Relaxed structures: Pmmn Cu3Ge(100) on Fddd TiGe2(010)

2 cells of Cu3Ge(100) on 2 of TiGe2(010), with [010] along [101]; the film is strained by −3.3% and −3.9% in the plane and +3.9% along its normal. The learned potential PET-MAD placed the film on the substrate, for up to three pairs of terminations. DFT then relaxed up to 6 Å on each side of the interface, with the rest of the substrate held and the rest of the film rigid, and the same atoms of each slab alone.

The interface (36 Cu, 36 Ge and 12 Ti atoms), relaxed in r2SCAN+rVV10:
84
Lattice="-2.5078 4.3698 0 -7.5235 -4.3698 0 0 0 38.4" pbc="T T F"
Ge -8.766 -2.179 6.959
Ge -6.258 2.191 6.959
Ti -10.025 0.001 7.674
Ti -5.01 0.001 7.674
Ge -6.26 -2.186 8.17
Ge -3.752 2.184 8.17
Ge -7.52 -0.005 8.781
Ge -2.504 -0.005 8.781
Ti -6.27 2.184 9.729
Ti -1.254 2.184 9.729
Ge -10.029 0 10.401
Ge -5.013 0 10.401
Ge -6.272 -2.184 11.042
Ge -3.764 2.185 11.042
Ti -7.524 0.002 11.766
Ti -2.508 0.002 11.766
Ge -3.762 -2.185 12.5
Ge -1.254 2.185 12.5
Ge -5.016 0 13.229
Ge 0 0 13.229
Ti -6.26 -2.192 13.95
Ti -3.759 2.19 13.946
Ge -7.509 -0.003 14.651
Ge -2.509 0.003 14.652
Ge -8.77 -2.18 15.346
Ge -6.264 2.186 15.36
Ti -10.019 0.004 16.067
Ti -5.006 0.004 16.083
Ge -6.238 -2.201 16.838
Ge -3.765 2.202 16.838
Ge -7.449 -0.034 17.529
Ge -2.512 0.034 17.492
Ti -8.778 -2.164 18.104
Ti -3.763 -2.163 18.155
Ge -7.506 -4.329 18.68
Ge -4.947 0.071 18.759
Cu -6.89 -0.969 20.16
Cu -3.05 1.128 20.285
Ge -5.567 -3.167 20.731
Cu -8.061 -3.13 20.671
Cu -9.352 -1.077 20.676
Cu -4.346 -1.041 20.767
Ge -1.852 -1.045 20.756
Cu -5.568 1.188 20.767
Cu -6.797 -2.455 22.841
Cu -8.047 -0.272 22.8
Cu -0.519 -0.261 22.811
Ge -1.763 1.924 22.839
Cu -4.283 -2.442 22.915
Ge -5.546 -0.261 22.86
Cu -3.041 -0.251 22.876
Cu -4.28 1.913 22.886
Cu -8.03 -3.178 25.021
Cu -9.285 -0.978 25.008
Cu -6.795 -1 24.989
Cu -4.265 -0.98 25.048
Ge -1.774 -0.993 25.043
Cu -5.522 1.199 25.05
Cu -3.027 1.198 25.018
Ge -5.546 -3.186 25.053
Cu -6.775 -2.439 27.206
Cu -4.268 -2.439 27.212
Cu -8.027 -0.252 27.205
Cu -3.013 -0.255 27.206
Cu -0.506 -0.254 27.212
Ge -5.497 -0.239 27.18
Cu -4.266 1.933 27.205
Ge -1.735 1.945 27.18
Cu -8.027 -3.154 29.335
Cu -9.27 -0.991 29.336
Cu -6.747 -0.967 29.331
Cu -4.265 -0.969 29.335
Cu -5.508 1.194 29.336
Cu -2.985 1.218 29.331
Ge -5.538 -3.178 29.363
Ge -1.776 -0.993 29.363
Cu -6.761 -2.419 31.475
Cu -4.248 -2.424 31.504
Cu -8.005 -0.247 31.474
Cu -2.999 -0.234 31.475
Cu -0.486 -0.239 31.504
Cu -4.243 1.938 31.474
Ge -5.487 -0.231 31.604
Ge -1.725 1.954 31.604

The strained slab of Pmmn Cu3Ge(100) alone (36 Cu and 12 Ge atoms), relaxed in r2SCAN+rVV10:
48
Lattice="-2.5078 4.3698 0 -7.5235 -4.3698 0 0 0 24" pbc="T T F"
Ge -5.518 -3.17 6.481
Ge -1.756 -0.985 6.481
Cu -8.008 -3.167 6.589
Cu -9.269 -0.973 6.59
Cu -6.768 -0.984 6.551
Cu -4.246 -0.982 6.588
Cu -5.507 1.212 6.589
Cu -3.006 1.201 6.551
Cu -4.244 -2.427 8.744
Ge -5.479 -0.231 8.686
Cu -0.482 -0.242 8.745
Ge -1.717 1.954 8.686
Cu -6.739 -2.435 8.752
Cu -2.978 -0.25 8.752
Cu -8.005 -0.225 8.752
Cu -4.244 1.96 8.752
Cu -8.001 -3.153 10.892
Ge -5.51 -3.164 10.93
Cu -9.254 -0.972 10.892
Cu -6.754 -0.974 10.894
Cu -4.24 -0.968 10.892
Ge -1.748 -0.979 10.93
Cu -5.492 1.212 10.892
Cu -2.993 1.21 10.894
Ge -5.474 -0.228 13.047
Ge -1.713 1.957 13.047
Cu -6.753 -2.428 13.073
Cu -4.246 -2.427 13.079
Cu -8.005 -0.241 13.072
Cu -2.991 -0.243 13.073
Cu -0.484 -0.243 13.079
Cu -4.244 1.944 13.072
Ge -5.515 -3.166 15.23
Cu -8.005 -3.143 15.202
Cu -9.247 -0.98 15.203
Cu -6.725 -0.956 15.198
Cu -4.243 -0.958 15.202
Ge -1.754 -0.981 15.23
Cu -5.486 1.205 15.203
Cu -2.963 1.229 15.198
Cu -6.739 -2.408 17.342
Cu -7.983 -0.235 17.34
Cu -2.977 -0.223 17.342
Cu -4.221 1.949 17.34
Cu -4.226 -2.413 17.371
Cu -0.464 -0.228 17.371
Ge -5.465 -0.22 17.471
Ge -1.703 1.965 17.471
